Relaxed surfaces of Ba3SrO4 (Pm-3m)

Miller indices refer to the conventional cell with roughly a = 5.5 Å. A slab's termination, or an adsorbate's site, needn't be the most stable one. Unless it was free, the lattice is the bulk crystal's, which may come from another functional.

A (100) slab (9 Ba, 12 O and 3 Sr atoms), relaxed in r2SCAN with the first 8 atoms held:
24
Lattice="5.4619 0 0 0 5.4619 0 0 0 29.4548" pbc="T T F"
Sr 0 0 13.362
O 2.731 0 13.362
O 0 2.731 13.362
Ba 2.731 2.731 13.362
O 0 0 16.093
Ba 2.731 0 16.093
Ba 0 2.731 16.093
O 2.731 2.731 16.093
Ba 2.731 2.731 7.788
O 2.731 0 8.019
O 0 2.731 8.019
Sr 0 0 8.088
O 2.731 2.731 10.474
O 0 0 10.621
Ba 2.731 0 10.615
Ba 0 2.731 10.615
Sr 0 0 18.83
Ba 2.731 2.731 18.828
O 2.731 0 18.894
O 0 2.731 18.894
O 0 0 21.246
Ba 2.731 0 21.525
Ba 0 2.731 21.525
O 2.731 2.731 21.456

A (110) slab (9 Ba, 12 O and 3 Sr atoms), relaxed in r2SCAN with the first 12 atoms held:
24
Lattice="5.4619 0 0 0 7.7243 0 0 0 27.3865" pbc="T T F"
O 0 1.931 11.762
Ba 2.731 1.931 11.762
O 0 5.793 11.762
Ba 2.731 5.793 11.762
Sr 0 0 13.693
O 2.731 0 13.693
Ba 0 3.862 13.693
O 2.731 3.862 13.693
O 0 1.931 15.624
Ba 2.731 1.931 15.624
O 0 5.793 15.624
Ba 2.731 5.793 15.624
Ba 2.731 5.535 8.03
O 0 5.566 8.347
O 2.731 7.39 9.719
Ba 0 7.649 9.72
O 2.731 3.914 9.949
Sr 0 3.96 10.05
Sr 0 3.96 17.336
O 2.731 3.914 17.437
O 2.731 7.39 17.668
Ba 0 7.649 17.666
O 0 5.566 19.04
Ba 2.731 5.535 19.357

A (310) slab (18 Ba, 24 O and 6 Sr atoms), relaxed in r2SCAN with the first 16 atoms held:
48
Lattice="5.4619 0 0 0 17.2721 0 0 0 25.2997" pbc="T T F"
O 0 4.318 11.354
Ba 2.731 4.318 11.354
O 0 12.954 11.354
Ba 2.731 12.954 11.354
Sr 0 1.727 12.218
O 2.731 1.727 12.218
Ba 0 10.363 12.218
O 2.731 10.363 12.218
O 0 7.772 13.082
Ba 2.731 7.772 13.082
O 0 16.409 13.082
Ba 2.731 16.409 13.082
Ba 0 5.182 13.945
O 2.731 5.182 13.945
Sr 0 13.818 13.945
O 2.731 13.818 13.945
Ba 2.731 14.274 7.775
Ba 2.731 5.871 7.911
O 0 14.169 8.085
O 0 5.844 8.23
Ba 0 3.411 8.776
O 2.731 3.52 8.79
O 2.731 12.031 8.889
Sr 0 12.004 8.984
Ba 2.731 9.508 9.629
Ba 2.731 0.928 9.7
O 0 9.54 9.838
O 0 0.993 9.991
O 2.731 15.538 9.976
O 2.731 6.896 10.223
Sr 0 6.937 10.349
Ba 0 15.553 10.258
Ba 2.731 2.608 15.018
Ba 2.731 11.169 14.992
O 0 2.625 15.208
O 0 11.085 15.169
O 2.731 17.196 15.44
Sr 0 8.539 15.466
O 2.731 8.561 15.467
Ba 0 17.213 15.617
O 0 14.543 16.267
O 0 6.133 16.44
Ba 2.731 14.728 16.512
Ba 2.731 6.25 16.678
O 2.731 3.831 17.268
Sr 0 3.851 17.266
O 2.731 12.373 17.262
Ba 0 12.259 17.42

A (210) slab (15 Ba, 20 O and 5 Sr atoms), relaxed in r2SCAN with the first 16 atoms held:
40
Lattice="5.4619 0 0 0 12.2132 0 0 0 26.7919" pbc="T T F"
Sr 0 2.443 11.564
O 2.731 2.443 11.564
O 0 8.549 11.564
Ba 2.731 8.549 11.564
O 0 0 12.785
Ba 2.731 0 12.785
Ba 0 6.107 12.785
O 2.731 6.107 12.785
O 0 3.664 14.007
Ba 2.731 3.664 14.007
Sr 0 9.771 14.007
O 2.731 9.771 14.007
Ba 0 1.221 15.228
O 2.731 1.221 15.228
O 0 7.328 15.228
Ba 2.731 7.328 15.228
Ba 0 3.51 7.922
Ba 2.731 9.415 7.85
O 2.731 3.413 8.078
O 0 9.373 8.161
Ba 2.731 1.233 9.194
O 2.731 7.395 9.233
O 0 1.468 9.346
Sr 0 7.369 9.351
O 2.731 10.817 10.008
O 0 4.848 10.148
Ba 0 10.999 10.133
Ba 2.731 4.902 10.179
Sr 0 4.824 16.531
O 2.731 4.914 16.577
Ba 2.731 10.893 16.613
O 0 11.043 16.627
O 0 2.31 17.583
Ba 2.731 2.434 17.663
O 2.731 8.282 17.677
Ba 0 8.442 17.674
O 0 6.132 18.519
Sr 0 0.207 18.654
O 2.731 0.167 18.659
Ba 2.731 6.13 18.839
